Relaxed point defects in YIr2Si2 (I4/mmm)

Each is one defect in a periodic cell, named by the atoms that it adds and removes. Nearby atoms may have rearranged, and its site needn't be the most stable one. Unless it was free, the lattice is the bulk crystal's, which may come from another functional.

One interstitial H atom (HIr4Si4Y2), relaxed in r2SCAN with the lattice free:
11
Lattice="2.0349 -2.044 -4.9912 -2.0349 2.044 -4.9912 4.0639 4.082 0" pbc="T T T"
Si 2.111 2.082 -8.828
Si 0.075 0.113 -6.272
H 4.142 2.079 -5.833
Y -1.914 2.059 -5.015
Y 2.064 2.104 -5.015
Si 0.073 0.037 -3.837
Ir 2.11 0.038 -2.593
Ir 4.142 2.079 -2.551
Ir 0.075 2.082 -2.54
Ir 2.107 4.123 -2.537
Si 2.11 2.006 -1.281
